Relaxed structures from a DFT study of Si at the Σ9 (114)[1-10] symmetric tilt grain boundary in fcc Rh

They can include metastable forms and reference structures, such as a clean host or a free molecule. Learned potentials proposed many of the starting structures, and made any amorphous part.

A slab (216 Rh and 1 Si atoms, net moment 4.1 μB), relaxed in r2SCAN with the first 32 atoms held:
217
Lattice="10.7498 0 0 5.3749 11.4019 0 0 0 37.09" pbc="T T F"
Rh 3.36 7.096 17.914
Rh 6.048 7.096 17.914
Rh 8.735 7.096 17.914
Rh 11.423 7.096 17.914
Rh 2.017 0.627 18.522
Rh 4.704 0.627 18.522
Rh 7.391 0.627 18.522
Rh 10.079 0.627 18.522
Rh 4.704 5.004 19.015
Rh 7.391 5.004 19.015
Rh 10.079 5.004 19.015
Rh 12.767 5.004 19.015
Rh 4.704 8.548 19.587
Rh 7.391 8.548 19.587
Rh 10.079 8.548 19.587
Rh 12.767 8.548 19.587
Rh 3.36 2.859 19.709
Rh 6.048 2.859 19.709
Rh 8.735 2.859 19.709
Rh 11.423 2.859 19.709
Rh 6.048 10.693 20.263
Rh 8.735 10.693 20.263
Rh 11.423 10.693 20.263
Rh 14.11 10.693 20.263
Rh 3.36 6.315 20.772
Rh 6.048 6.315 20.772
Rh 8.735 6.315 20.772
Rh 11.423 6.315 20.772
Rh 2.017 1.376 21.355
Rh 4.704 1.376 21.355
Rh 7.391 1.376 21.355
Rh 10.079 1.376 21.355
Rh 3.361 5.946 6.499
Rh 6.048 5.946 6.499
Rh 8.736 5.946 6.499
Rh 11.423 5.946 6.499
Rh 3.361 3.24 7.383
Rh 6.048 3.24 7.383
Rh 8.735 3.24 7.383
Rh 11.423 3.24 7.383
Rh 4.704 7.884 7.696
Rh 7.391 7.884 7.696
Rh 10.079 7.884 7.696
Rh 12.766 7.884 7.696
Rh 2.017 0.888 7.954
Rh 4.705 0.888 7.954
Rh 7.392 0.888 7.954
Rh 10.079 0.888 7.954
Rh 4.705 5.326 8.582
Rh 7.392 5.326 8.582
Rh 10.079 5.326 8.582
Rh 12.767 5.326 8.582
Rh 6.048 9.921 8.886
Rh 8.736 9.921 8.886
Rh 11.423 9.921 8.886
Rh 14.111 9.921 8.886
Rh 2.017 2.855 9.573
Rh 4.705 2.855 9.573
Rh 7.392 2.855 9.573
Rh 10.079 2.855 9.573
Rh 6.049 7.319 9.898
Rh 8.736 7.319 9.898
Rh 11.423 7.319 9.898
Rh 14.111 7.319 9.898
Rh 2.017 0.31 10.414
Rh 4.704 0.31 10.414
Rh 7.392 0.31 10.414
Rh 10.079 0.31 10.414
Rh 3.361 4.776 10.811
Rh 6.048 4.776 10.811
Rh 8.736 4.776 10.811
Rh 11.423 4.776 10.811
Rh 4.705 9.212 11.216
Rh 7.393 9.212 11.216
Rh 10.08 9.212 11.216
Rh 12.767 9.212 11.216
Rh 3.361 2.223 11.752
Rh 6.048 2.223 11.752
Rh 8.736 2.223 11.752
Rh 11.423 2.223 11.752
Rh 4.704 6.691 12.119
Rh 7.392 6.691 12.119
Rh 10.079 6.691 12.119
Rh 12.767 6.691 12.119
Rh 6.048 11.081 12.632
Rh 8.736 11.081 12.632
Rh 11.423 11.081 12.632
Rh 14.11 11.081 12.632
Rh 2.017 4.149 13.04
Rh 4.705 4.149 13.04
Rh 7.392 4.149 13.04
Rh 10.079 4.149 13.04
Rh 6.048 8.592 13.503
Rh 8.736 8.592 13.503
Rh 11.423 8.592 13.503
Rh 14.111 8.592 13.503
Rh 2.017 1.558 13.975
Rh 4.704 1.558 13.975
Rh 7.392 1.558 13.975
Rh 10.079 1.558 13.975
Rh 3.36 6.081 14.351
Rh 6.047 6.081 14.351
Rh 8.735 6.081 14.351
Rh 11.422 6.081 14.351
Rh 7.392 10.46 14.943
Rh 10.08 10.46 14.944
Rh 12.767 10.46 14.943
Rh 15.455 10.46 14.943
Rh 3.361 3.476 15.217
Rh 6.048 3.476 15.217
Rh 8.736 3.476 15.217
Rh 11.423 3.476 15.217
Rh 4.704 7.989 15.782
Rh 7.391 7.988 15.782
Rh 10.079 7.989 15.782
Rh 12.766 7.989 15.782
Rh 0.673 0.943 16.234
Rh 3.36 0.943 16.233
Rh 6.048 0.943 16.233
Rh 8.735 0.943 16.233
Rh 4.704 5.369 16.478
Rh 7.391 5.369 16.478
Rh 10.079 5.369 16.478
Rh 12.766 5.368 16.478
Rh 2.017 2.934 17.415
Rh 4.705 2.934 17.415
Rh 7.392 2.934 17.414
Rh 10.079 2.934 17.415
Rh 6.047 9.836 17.381
Rh 8.735 9.837 17.381
Rh 11.422 9.837 17.382
Rh 14.11 9.837 17.382
Rh 2.015 4.138 21.92
Rh 4.701 4.136 21.913
Rh 7.391 4.138 21.921
Rh 10.08 4.137 21.914
Rh 6.047 8.63 21.876
Rh 8.736 8.63 21.876
Rh 11.423 8.629 21.877
Rh 14.109 8.629 21.877
Rh 6.047 11.063 22.809
Rh 8.734 11.063 22.809
Rh 11.422 11.061 22.81
Rh 14.109 11.061 22.81
Rh 12.766 6.649 23.068
Rh 4.702 6.651 23.067
Rh 7.391 6.653 23.066
Rh 10.08 6.651 23.067
Rh 3.357 2.276 23.475
Rh 6.045 2.271 23.477
Rh 8.738 2.271 23.477
Rh 11.425 2.276 23.475
Rh 4.703 9.17 24.078
Rh 7.391 9.174 24.077
Rh 10.079 9.17 24.078
Rh 12.766 9.17 24.079
Rh 3.362 4.75 24.342
Rh 6.053 4.748 24.329
Rh 8.729 4.748 24.329
Rh 11.421 4.749 24.342
Rh 2.016 0.366 24.935
Rh 4.705 0.359 24.938
Rh 7.391 0.356 24.939
Rh 10.078 0.359 24.938
Rh 6.05 7.274 25.335
Rh 8.733 7.274 25.335
Rh 11.425 7.271 25.35
Rh 14.107 7.271 25.35
Rh 7.391 2.87 25.749
Rh 2.017 2.872 25.766
Rh 4.708 2.871 25.752
Rh 10.074 2.87 25.752
Rh 6.048 9.843 26.274
Rh 8.734 9.843 26.275
Rh 11.422 9.836 26.285
Rh 14.109 9.836 26.285
Rh 4.719 5.366 26.587
Rh 7.391 5.372 26.616
Rh 10.063 5.366 26.588
Rh 12.766 5.366 26.608
Rh 0.676 0.969 27.15
Rh 3.357 0.969 27.15
Rh 6.048 0.954 27.15
Rh 8.734 0.954 27.151
Rh 4.705 7.894 27.571
Rh 7.39 7.89 27.572
Rh 10.075 7.894 27.571
Rh 12.765 7.89 27.587
Rh 3.352 3.475 28.008
Rh 6.042 3.463 27.98
Rh 8.739 3.463 27.98
Rh 11.43 3.475 28.007
Rh 12.766 10.448 28.496
Rh 7.391 10.462 28.478
Rh 10.075 10.47 28.475
Rh 15.459 10.47 28.475
Rh 3.429 6.006 28.886
Rh 6.064 6.034 28.913
Rh 8.719 6.033 28.913
Rh 11.354 6.006 28.886
Rh 2.017 1.638 29.429
Rh 4.703 1.622 29.425
Rh 7.392 1.615 29.427
Rh 10.081 1.622 29.426
Rh 6.054 8.573 29.73
Rh 8.729 8.573 29.73
Rh 11.406 8.548 29.806
Rh 14.126 8.548 29.804
Rh 4.739 4.124 30.119
Rh 7.391 4.125 30.099
Rh 10.044 4.123 30.119
Rh 2.016 4.225 30.19
Si 12.767 6.739 30.611
Rh 6.047 11.112 30.592
Rh 8.736 11.111 30.592
Rh 11.416 11.121 30.6
Rh 14.117 11.122 30.601

A slab (215 Rh and 1 Si atoms, net moment 4.8 μB), relaxed in r2SCAN with the first 32 atoms held:
216
Lattice="10.7498 0 0 5.3749 11.4019 0 0 0 37.09" pbc="T T F"
Rh 3.36 7.096 17.914
Rh 6.048 7.096 17.914
Rh 8.735 7.096 17.914
Rh 11.423 7.096 17.914
Rh 2.017 0.627 18.522
Rh 4.704 0.627 18.522
Rh 7.391 0.627 18.522
Rh 10.079 0.627 18.522
Rh 4.704 5.004 19.015
Rh 7.391 5.004 19.015
Rh 10.079 5.004 19.015
Rh 12.767 5.004 19.015
Rh 4.704 8.548 19.587
Rh 7.391 8.548 19.587
Rh 10.079 8.548 19.587
Rh 12.767 8.548 19.587
Rh 3.36 2.859 19.709
Rh 6.048 2.859 19.709
Rh 8.735 2.859 19.709
Rh 11.423 2.859 19.709
Rh 6.048 10.693 20.263
Rh 8.735 10.693 20.263
Rh 11.423 10.693 20.263
Rh 14.11 10.693 20.263
Rh 3.36 6.315 20.772
Rh 6.048 6.315 20.772
Rh 8.735 6.315 20.772
Rh 11.423 6.315 20.772
Rh 2.017 1.376 21.355
Rh 4.704 1.376 21.355
Rh 7.391 1.376 21.355
Rh 10.079 1.376 21.355
Rh 3.3 5.979 6.463
Rh 6.048 5.969 6.486
Rh 8.797 5.979 6.463
Si 11.422 6.117 6.717
Rh 3.368 3.206 7.391
Rh 6.048 3.238 7.389
Rh 8.728 3.206 7.391
Rh 11.423 3.183 7.39
Rh 4.681 7.88 7.686
Rh 7.415 7.88 7.685
Rh 10.084 7.936 7.711
Rh 12.761 7.936 7.711
Rh 2.022 0.862 7.962
Rh 4.708 0.874 7.967
Rh 7.387 0.875 7.967
Rh 10.074 0.861 7.962
Rh 4.68 5.323 8.545
Rh 7.416 5.323 8.545
Rh 10.093 5.303 8.561
Rh 12.753 5.304 8.56
Rh 6.048 9.926 8.891
Rh 11.423 9.93 8.883
Rh 8.721 9.958 8.903
Rh 14.126 9.957 8.904
Rh 2.017 2.852 9.571
Rh 4.705 2.857 9.578
Rh 7.391 2.857 9.578
Rh 10.079 2.851 9.571
Rh 6.048 7.311 9.875
Rh 8.736 7.312 9.893
Rh 11.423 7.312 9.9
Rh 14.111 7.311 9.893
Rh 2.017 0.305 10.424
Rh 4.707 0.314 10.432
Rh 7.389 0.314 10.432
Rh 10.079 0.306 10.424
Rh 3.373 4.77 10.828
Rh 6.048 4.778 10.8
Rh 8.723 4.77 10.828
Rh 11.423 4.778 10.806
Rh 4.707 9.203 11.217
Rh 7.391 9.203 11.217
Rh 10.078 9.209 11.216
Rh 12.769 9.209 11.216
Rh 11.423 2.224 11.749
Rh 3.357 2.222 11.755
Rh 6.048 2.223 11.755
Rh 8.739 2.221 11.755
Rh 4.706 6.693 12.114
Rh 7.39 6.693 12.114
Rh 10.079 6.688 12.117
Rh 12.767 6.688 12.117
Rh 6.048 11.079 12.637
Rh 8.734 11.077 12.64
Rh 11.423 11.078 12.639
Rh 14.111 11.077 12.64
Rh 2.016 4.15 13.041
Rh 10.08 4.149 13.041
Rh 4.703 4.154 13.032
Rh 7.393 4.153 13.032
Rh 6.048 8.59 13.505
Rh 8.735 8.59 13.503
Rh 11.423 8.591 13.506
Rh 14.111 8.59 13.503
Rh 2.016 1.558 13.976
Rh 4.703 1.556 13.978
Rh 7.393 1.556 13.977
Rh 10.08 1.558 13.976
Rh 3.36 6.081 14.351
Rh 6.047 6.08 14.35
Rh 8.735 6.082 14.351
Rh 11.422 6.081 14.352
Rh 7.392 10.46 14.948
Rh 10.079 10.46 14.947
Rh 12.767 10.459 14.947
Rh 15.454 10.46 14.948
Rh 3.363 3.476 15.216
Rh 6.048 3.479 15.209
Rh 8.732 3.476 15.216
Rh 11.423 3.476 15.216
Rh 4.704 7.988 15.783
Rh 7.392 7.988 15.783
Rh 10.079 7.989 15.783
Rh 12.766 7.989 15.783
Rh 0.673 0.946 16.234
Rh 3.361 0.944 16.236
Rh 6.048 0.946 16.233
Rh 8.735 0.944 16.236
Rh 4.704 5.369 16.478
Rh 7.391 5.369 16.478
Rh 10.078 5.369 16.477
Rh 12.767 5.369 16.477
Rh 2.017 2.935 17.416
Rh 4.704 2.936 17.415
Rh 7.392 2.935 17.415
Rh 10.079 2.935 17.416
Rh 6.047 9.838 17.383
Rh 8.735 9.837 17.386
Rh 11.422 9.838 17.382
Rh 14.11 9.837 17.385
Rh 2.016 4.138 21.918
Rh 4.703 4.139 21.918
Rh 7.391 4.139 21.918
Rh 10.078 4.138 21.917
Rh 6.048 8.629 21.876
Rh 8.735 8.629 21.876
Rh 11.423 8.628 21.876
Rh 14.11 8.629 21.876
Rh 6.047 11.061 22.809
Rh 8.735 11.061 22.809
Rh 11.422 11.061 22.809
Rh 14.109 11.062 22.809
Rh 4.704 6.648 23.067
Rh 7.391 6.648 23.067
Rh 10.078 6.647 23.067
Rh 12.766 6.647 23.067
Rh 3.36 2.279 23.474
Rh 6.048 2.279 23.473
Rh 8.735 2.279 23.474
Rh 11.422 2.279 23.474
Rh 4.704 9.17 24.077
Rh 7.391 9.169 24.077
Rh 10.079 9.169 24.077
Rh 12.766 9.169 24.077
Rh 3.361 4.753 24.35
Rh 6.048 4.753 24.351
Rh 8.735 4.753 24.35
Rh 11.423 4.753 24.351
Rh 2.017 0.363 24.935
Rh 4.704 0.363 24.935
Rh 7.391 0.363 24.935
Rh 10.079 0.363 24.935
Rh 6.048 7.27 25.341
Rh 8.735 7.27 25.341
Rh 11.422 7.27 25.341
Rh 14.11 7.27 25.341
Rh 2.016 2.875 25.753
Rh 4.704 2.875 25.753
Rh 7.391 2.875 25.753
Rh 10.079 2.875 25.753
Rh 6.047 9.843 26.273
Rh 8.735 9.843 26.273
Rh 11.422 9.843 26.273
Rh 14.11 9.843 26.273
Rh 4.704 5.375 26.63
Rh 7.391 5.375 26.63
Rh 10.078 5.375 26.63
Rh 12.766 5.375 26.63
Rh 0.673 0.959 27.148
Rh 3.36 0.959 27.148
Rh 6.048 0.959 27.148
Rh 8.735 0.959 27.148
Rh 4.703 7.888 27.569
Rh 7.39 7.888 27.569
Rh 10.078 7.888 27.569
Rh 12.765 7.888 27.569
Rh 3.36 3.464 27.984
Rh 6.047 3.464 27.984
Rh 8.735 3.464 27.984
Rh 11.422 3.464 27.984
Rh 7.392 10.46 28.474
Rh 10.079 10.46 28.474
Rh 12.767 10.46 28.474
Rh 15.454 10.46 28.474
Rh 3.36 6.038 28.925
Rh 6.048 6.038 28.925
Rh 8.735 6.038 28.925
Rh 11.423 6.038 28.925
Rh 2.017 1.624 29.427
Rh 4.705 1.624 29.428
Rh 7.392 1.624 29.428
Rh 10.079 1.624 29.427
Rh 6.048 8.568 29.725
Rh 8.736 8.568 29.725
Rh 11.423 8.568 29.725
Rh 14.11 8.568 29.725
Rh 2.016 4.142 30.102
Rh 4.704 4.142 30.102
Rh 7.391 4.142 30.102
Rh 10.079 4.142 30.102
Rh 6.048 11.108 30.59
Rh 8.735 11.108 30.59
Rh 11.423 11.108 30.59
Rh 14.11 11.108 30.59

A slab (215 Rh and 1 Si atoms, net moment 4.2 μB), relaxed in r2SCAN with the first 32 atoms held:
216
Lattice="10.7498 0 0 5.3749 11.4019 0 0 0 37.09" pbc="T T F"
Rh 3.36 7.096 17.914
Rh 6.048 7.096 17.914
Rh 8.735 7.096 17.914
Rh 11.423 7.096 17.914
Rh 2.017 0.627 18.522
Rh 4.704 0.627 18.522
Rh 7.391 0.627 18.522
Rh 10.079 0.627 18.522
Rh 4.704 5.004 19.015
Rh 7.391 5.004 19.015
Rh 10.079 5.004 19.015
Rh 12.767 5.004 19.015
Rh 4.704 8.548 19.587
Rh 7.391 8.548 19.587
Rh 10.079 8.548 19.587
Rh 12.767 8.548 19.587
Rh 3.36 2.859 19.709
Rh 6.048 2.859 19.709
Rh 8.735 2.859 19.709
Rh 11.423 2.859 19.709
Rh 6.048 10.693 20.263
Rh 8.735 10.693 20.263
Rh 11.423 10.693 20.263
Rh 14.11 10.693 20.263
Rh 3.36 6.315 20.772
Rh 6.048 6.315 20.772
Rh 8.735 6.315 20.772
Rh 11.423 6.315 20.772
Rh 2.017 1.376 21.355
Rh 4.704 1.376 21.355
Rh 7.391 1.376 21.355
Rh 10.079 1.376 21.355
Rh 3.361 5.947 6.499
Rh 6.048 5.947 6.499
Rh 8.736 5.947 6.499
Rh 11.423 5.947 6.499
Rh 3.361 3.239 7.383
Rh 6.048 3.238 7.383
Rh 8.735 3.239 7.384
Rh 11.423 3.239 7.383
Rh 4.704 7.884 7.696
Rh 7.391 7.884 7.696
Rh 10.079 7.884 7.696
Rh 12.766 7.884 7.696
Rh 2.017 0.885 7.955
Rh 4.705 0.885 7.955
Rh 7.392 0.885 7.955
Rh 10.079 0.885 7.955
Rh 4.705 5.325 8.582
Rh 7.392 5.325 8.582
Rh 10.079 5.325 8.582
Rh 12.767 5.325 8.582
Rh 6.048 9.922 8.886
Rh 8.736 9.922 8.886
Rh 11.423 9.922 8.886
Rh 14.111 9.922 8.886
Rh 2.017 2.854 9.573
Rh 4.705 2.854 9.573
Rh 7.392 2.854 9.573
Rh 10.079 2.854 9.573
Rh 6.049 7.318 9.898
Rh 8.736 7.318 9.898
Rh 11.423 7.318 9.898
Rh 14.111 7.318 9.898
Rh 2.017 0.31 10.415
Rh 4.704 0.31 10.415
Rh 7.392 0.31 10.415
Rh 10.079 0.31 10.415
Rh 3.361 4.776 10.811
Rh 6.048 4.776 10.811
Rh 8.736 4.776 10.811
Rh 11.423 4.776 10.811
Rh 4.705 9.212 11.216
Rh 7.393 9.211 11.216
Rh 10.08 9.212 11.216
Rh 12.767 9.211 11.216
Rh 3.361 2.223 11.752
Rh 6.048 2.223 11.752
Rh 8.736 2.223 11.752
Rh 11.423 2.223 11.752
Rh 4.704 6.691 12.119
Rh 7.392 6.691 12.119
Rh 10.079 6.691 12.119
Rh 12.767 6.691 12.119
Rh 6.048 11.081 12.632
Rh 8.736 11.081 12.632
Rh 11.423 11.081 12.633
Rh 14.11 11.081 12.633
Rh 2.017 4.149 13.041
Rh 4.705 4.149 13.04
Rh 7.392 4.149 13.04
Rh 10.079 4.149 13.04
Rh 6.048 8.592 13.503
Rh 8.736 8.592 13.503
Rh 11.423 8.592 13.503
Rh 14.111 8.592 13.503
Rh 2.017 1.558 13.975
Rh 4.704 1.558 13.975
Rh 7.392 1.558 13.975
Rh 10.079 1.558 13.975
Rh 3.36 6.081 14.351
Rh 6.048 6.081 14.351
Rh 8.735 6.081 14.351
Rh 11.422 6.081 14.351
Rh 7.393 10.46 14.944
Rh 10.08 10.46 14.944
Rh 12.767 10.46 14.944
Rh 15.455 10.46 14.944
Rh 3.361 3.476 15.217
Rh 6.048 3.476 15.217
Rh 8.736 3.476 15.217
Rh 11.423 3.476 15.217
Rh 4.704 7.988 15.782
Rh 7.391 7.988 15.783
Rh 10.079 7.988 15.782
Rh 12.766 7.988 15.782
Rh 0.673 0.943 16.234
Rh 3.361 0.943 16.234
Rh 6.048 0.943 16.233
Rh 8.736 0.943 16.233
Rh 4.704 5.368 16.479
Rh 7.391 5.368 16.479
Rh 10.079 5.368 16.478
Rh 12.766 5.368 16.479
Rh 2.017 2.934 17.415
Rh 4.705 2.934 17.415
Rh 7.392 2.934 17.415
Rh 10.079 2.934 17.415
Rh 6.047 9.837 17.382
Rh 8.735 9.837 17.382
Rh 11.422 9.836 17.382
Rh 14.11 9.837 17.381
Rh 2.015 4.139 21.916
Rh 4.703 4.138 21.913
Rh 7.391 4.137 21.921
Rh 10.078 4.139 21.914
Rh 6.049 8.63 21.875
Rh 8.734 8.63 21.876
Rh 11.422 8.629 21.876
Rh 14.11 8.629 21.876
Rh 6.049 11.061 22.81
Rh 8.733 11.061 22.81
Rh 11.42 11.06 22.809
Rh 14.112 11.06 22.809
Rh 4.705 6.647 23.066
Rh 7.391 6.648 23.066
Rh 10.077 6.647 23.066
Rh 12.766 6.649 23.067
Rh 3.357 2.276 23.472
Rh 6.047 2.276 23.477
Rh 8.735 2.276 23.477
Rh 11.425 2.276 23.471
Rh 4.704 9.167 24.075
Rh 7.391 9.174 24.079
Rh 10.078 9.167 24.075
Rh 12.766 9.168 24.077
Rh 3.362 4.751 24.348
Rh 8.731 4.758 24.35
Rh 11.421 4.752 24.347
Rh 6.052 4.758 24.35
Rh 2.016 0.358 24.948
Rh 4.701 0.356 24.939
Rh 7.391 0.36 24.936
Rh 10.082 0.356 24.939
Rh 6.052 7.268 25.342
Rh 8.73 7.268 25.342
Rh 11.42 7.27 25.342
Rh 14.112 7.27 25.342
Rh 2.016 2.874 25.741
Rh 4.722 2.872 25.716
Rh 10.059 2.872 25.715
Rh 7.391 2.874 25.756
Rh 6.045 9.83 26.279
Rh 8.737 9.829 26.279
Rh 11.423 9.843 26.271
Rh 14.109 9.843 26.271
Rh 4.703 5.371 26.628
Rh 7.391 5.375 26.646
Rh 10.078 5.371 26.629
Rh 12.765 5.377 26.623
Rh 6.044 0.963 27.146
Rh 8.738 0.963 27.147
Rh 0.679 0.963 27.158
Rh 3.353 0.963 27.157
Rh 4.707 7.893 27.568
Rh 7.39 7.883 27.585
Rh 10.074 7.893 27.568
Rh 12.765 7.885 27.576
Rh 3.364 3.459 27.968
Rh 6.032 3.467 27.993
Rh 8.75 3.468 27.993
Rh 11.418 3.458 27.968
Rh 7.392 10.459 28.482
Rh 10.077 10.464 28.476
Rh 12.766 10.46 28.471
Rh 15.456 10.464 28.476
Rh 3.344 6.037 28.92
Rh 6.027 6.027 28.936
Rh 8.756 6.027 28.936
Rh 11.437 6.037 28.92
Rh 4.715 1.607 29.414
Rh 7.392 1.626 29.419
Rh 10.069 1.607 29.415
Rh 2.017 1.693 29.485
Rh 6.043 8.569 29.729
Rh 8.74 8.569 29.73
Rh 11.425 8.58 29.728
Rh 14.108 8.579 29.728
Si 2.015 4.155 29.871
Rh 4.672 4.124 30.122
Rh 7.392 4.143 30.106
Rh 10.111 4.123 30.121
Rh 6.049 11.115 30.593
Rh 8.735 11.116 30.593
Rh 11.426 11.111 30.592
Rh 14.107 11.111 30.592

A slab (216 Rh and 1 Si atoms), relaxed in r2SCAN with the first 32 atoms held:
217
Lattice="10.7498 0 0 5.3749 11.4019 0 0 0 37.09" pbc="T T F"
Rh 3.36 7.096 17.914
Rh 6.048 7.096 17.914
Rh 8.735 7.096 17.914
Rh 11.423 7.096 17.914
Rh 2.017 0.627 18.522
Rh 4.704 0.627 18.522
Rh 7.391 0.627 18.522
Rh 10.079 0.627 18.522
Rh 4.704 5.004 19.015
Rh 7.391 5.004 19.015
Rh 10.079 5.004 19.015
Rh 12.767 5.004 19.015
Rh 4.704 8.548 19.587
Rh 7.391 8.548 19.587
Rh 10.079 8.548 19.587
Rh 12.767 8.548 19.587
Rh 3.36 2.859 19.709
Rh 6.048 2.859 19.709
Rh 8.735 2.859 19.709
Rh 11.423 2.859 19.709
Rh 6.048 10.693 20.263
Rh 8.735 10.693 20.263
Rh 11.423 10.693 20.263
Rh 14.11 10.693 20.263
Rh 3.36 6.315 20.772
Rh 6.048 6.315 20.772
Rh 8.735 6.315 20.772
Rh 11.423 6.315 20.772
Rh 2.017 1.376 21.355
Rh 4.704 1.376 21.355
Rh 7.391 1.376 21.355
Rh 10.079 1.376 21.355
Si 2.017 4.281 5.845
Rh 3.427 5.997 6.432
Rh 11.356 5.996 6.431
Rh 6.06 6.009 6.509
Rh 8.725 6.009 6.509
Rh 3.406 3.156 7.317
Rh 11.377 3.156 7.317
Rh 6.061 3.224 7.39
Rh 8.723 3.223 7.39
Rh 7.392 7.914 7.712
Rh 12.766 7.905 7.684
Rh 4.721 7.95 7.723
Rh 10.062 7.95 7.723
Rh 2.018 0.83 7.974
Rh 4.72 0.844 7.968
Rh 10.065 0.843 7.967
Rh 7.392 0.856 7.976
Rh 12.767 5.316 8.549
Rh 4.717 5.33 8.575
Rh 7.392 5.316 8.574
Rh 10.067 5.33 8.575
Rh 6.051 9.95 8.9
Rh 8.734 9.95 8.899
Rh 11.426 9.93 8.894
Rh 14.108 9.93 8.895
Rh 2.017 2.838 9.55
Rh 4.702 2.856 9.574
Rh 7.392 2.851 9.574
Rh 10.082 2.856 9.574
Rh 6.046 7.318 9.899
Rh 8.738 7.318 9.899
Rh 11.428 7.315 9.878
Rh 14.107 7.316 9.877
Rh 2.017 0.307 10.434
Rh 4.709 0.315 10.436
Rh 7.392 0.316 10.438
Rh 10.075 0.315 10.437
Rh 3.356 4.771 10.783
Rh 6.048 4.774 10.808
Rh 8.736 4.774 10.808
Rh 11.428 4.77 10.783
Rh 4.703 9.209 11.223
Rh 7.393 9.205 11.225
Rh 10.082 9.208 11.223
Rh 12.767 9.208 11.22
Rh 3.361 2.228 11.751
Rh 6.052 2.224 11.764
Rh 8.731 2.224 11.764
Rh 11.423 2.228 11.751
Rh 4.7 6.688 12.113
Rh 7.392 6.688 12.115
Rh 10.084 6.688 12.113
Rh 12.767 6.685 12.109
Rh 6.048 11.079 12.641
Rh 8.735 11.079 12.641
Rh 11.422 11.077 12.642
Rh 14.111 11.077 12.642
Rh 2.017 4.152 13.034
Rh 4.703 4.154 13.035
Rh 7.392 4.157 13.038
Rh 10.082 4.154 13.035
Rh 6.047 8.59 13.505
Rh 8.737 8.589 13.505
Rh 11.425 8.589 13.505
Rh 14.109 8.589 13.505
Rh 2.017 1.558 13.976
Rh 4.7 1.56 13.975
Rh 7.391 1.561 13.974
Rh 10.084 1.56 13.975
Rh 3.359 6.08 14.349
Rh 8.737 6.081 14.35
Rh 11.423 6.08 14.349
Rh 6.045 6.081 14.35
Rh 7.392 10.458 14.948
Rh 10.08 10.458 14.949
Rh 12.767 10.459 14.95
Rh 15.454 10.458 14.949
Rh 3.36 3.478 15.214
Rh 6.047 3.477 15.217
Rh 8.737 3.477 15.217
Rh 11.424 3.478 15.214
Rh 4.704 7.987 15.783
Rh 7.391 7.987 15.784
Rh 10.079 7.987 15.783
Rh 12.766 7.988 15.783
Rh 0.672 0.944 16.235
Rh 3.361 0.944 16.234
Rh 6.049 0.945 16.232
Rh 8.735 0.945 16.232
Rh 4.703 5.369 16.477
Rh 7.391 5.37 16.476
Rh 10.08 5.369 16.477
Rh 12.766 5.369 16.478
Rh 2.017 2.935 17.415
Rh 4.703 2.935 17.415
Rh 7.392 2.936 17.413
Rh 10.08 2.935 17.414
Rh 6.047 9.837 17.384
Rh 8.735 9.837 17.384
Rh 11.422 9.838 17.383
Rh 14.109 9.838 17.384
Rh 2.016 4.139 21.918
Rh 4.703 4.139 21.919
Rh 7.391 4.139 21.918
Rh 10.078 4.139 21.918
Rh 6.048 8.629 21.876
Rh 8.735 8.629 21.876
Rh 11.423 8.629 21.876
Rh 14.11 8.629 21.876
Rh 6.047 11.062 22.809
Rh 8.735 11.062 22.809
Rh 11.422 11.062 22.809
Rh 14.109 11.062 22.809
Rh 4.704 6.648 23.067
Rh 7.391 6.648 23.067
Rh 10.079 6.648 23.067
Rh 12.766 6.648 23.067
Rh 3.36 2.279 23.474
Rh 6.047 2.279 23.474
Rh 8.735 2.279 23.473
Rh 11.422 2.279 23.474
Rh 4.704 9.17 24.077
Rh 7.391 9.169 24.077
Rh 10.079 9.17 24.077
Rh 12.766 9.17 24.077
Rh 3.361 4.753 24.35
Rh 6.048 4.753 24.35
Rh 8.735 4.753 24.35
Rh 11.423 4.753 24.35
Rh 2.016 0.363 24.935
Rh 4.704 0.363 24.935
Rh 7.391 0.363 24.935
Rh 10.079 0.363 24.935
Rh 6.048 7.27 25.341
Rh 8.735 7.27 25.341
Rh 11.422 7.27 25.341
Rh 14.11 7.27 25.341
Rh 2.016 2.875 25.753
Rh 4.704 2.875 25.753
Rh 7.391 2.875 25.753
Rh 10.079 2.875 25.753
Rh 6.047 9.843 26.273
Rh 8.735 9.843 26.273
Rh 11.422 9.843 26.273
Rh 14.11 9.843 26.273
Rh 4.704 5.375 26.63
Rh 7.391 5.375 26.63
Rh 10.078 5.375 26.63
Rh 12.766 5.375 26.63
Rh 0.673 0.959 27.148
Rh 3.36 0.959 27.148
Rh 6.048 0.959 27.148
Rh 8.735 0.959 27.148
Rh 4.703 7.888 27.569
Rh 7.39 7.888 27.569
Rh 10.078 7.888 27.569
Rh 12.765 7.888 27.569
Rh 3.36 3.464 27.984
Rh 6.047 3.464 27.984
Rh 8.735 3.464 27.984
Rh 11.422 3.464 27.984
Rh 7.392 10.46 28.474
Rh 10.079 10.46 28.474
Rh 12.767 10.46 28.474
Rh 15.454 10.46 28.474
Rh 3.36 6.038 28.925
Rh 6.048 6.038 28.925
Rh 8.735 6.038 28.925
Rh 11.423 6.038 28.925
Rh 2.017 1.624 29.428
Rh 4.705 1.624 29.428
Rh 7.392 1.624 29.427
Rh 10.079 1.624 29.428
Rh 6.048 8.569 29.725
Rh 8.736 8.569 29.725
Rh 11.423 8.569 29.725
Rh 14.11 8.569 29.725
Rh 2.017 4.142 30.102
Rh 4.704 4.142 30.102
Rh 7.391 4.142 30.102
Rh 10.079 4.142 30.102
Rh 6.048 11.108 30.59
Rh 8.735 11.108 30.59
Rh 11.423 11.108 30.59
Rh 14.11 11.108 30.59
